Relaxed surfaces of CTi2KO2 (P63/mmc)

Miller indices refer to the conventional cell with roughly a = 3.1 Å, c = 16.8 Å. A slab's termination, or an adsorbate's site, needn't be the most stable one. Unless it was free, the lattice is the bulk crystal's, which may come from another functional.

A (0001) slab (4 C, 4 K, 8 O and 8 Ti atoms), relaxed in r2SCAN:
24
Lattice="3.0443 0 0 0 5.2728 0 0 0 32.7896" pbc="T T F"
K 0 5.255 7.893
O 1.522 0.862 9.748
O 0 3.538 9.789
Ti 0 1.774 10.835
Ti 1.522 4.379 10.868
C 0 0.007 12.092
C 1.522 2.633 12.086
Ti 1.522 0.884 13.296
Ti 0 3.517 13.303
O 0 1.758 14.441
O 1.522 4.394 14.446
K 0 0 16.393
K 1.522 2.637 16.396
O 0 1.757 18.344
O 1.522 4.395 18.348
Ti 1.522 0.881 19.487
Ti 0 3.52 19.493
C 1.522 2.644 20.698
C 0 5.27 20.704
Ti 0 1.742 21.922
Ti 1.522 4.41 21.954
O 1.522 0.901 23.001
O 0 3.498 23.041
K 1.522 2.619 24.897

A (0001) slab (2 C, 2 K, 4 O and 4 Ti atoms), relaxed in r2SCAN with the first 5 atoms held:
12
Lattice="3.0443 0 0 -1.5221 2.6364 0 0 0 30.8392" pbc="T T F"
C 0 0 12.087
Ti 1.522 0.879 13.3
O 0 1.758 14.444
K 0 0 16.395
O 0 1.758 18.345
K 0 0 7.91
O 1.522 0.879 9.693
Ti 0 1.758 10.898
Ti 1.522 0.879 19.486
C 0 0 20.685
Ti 0 1.758 22.004
O 1.522 0.879 22.901
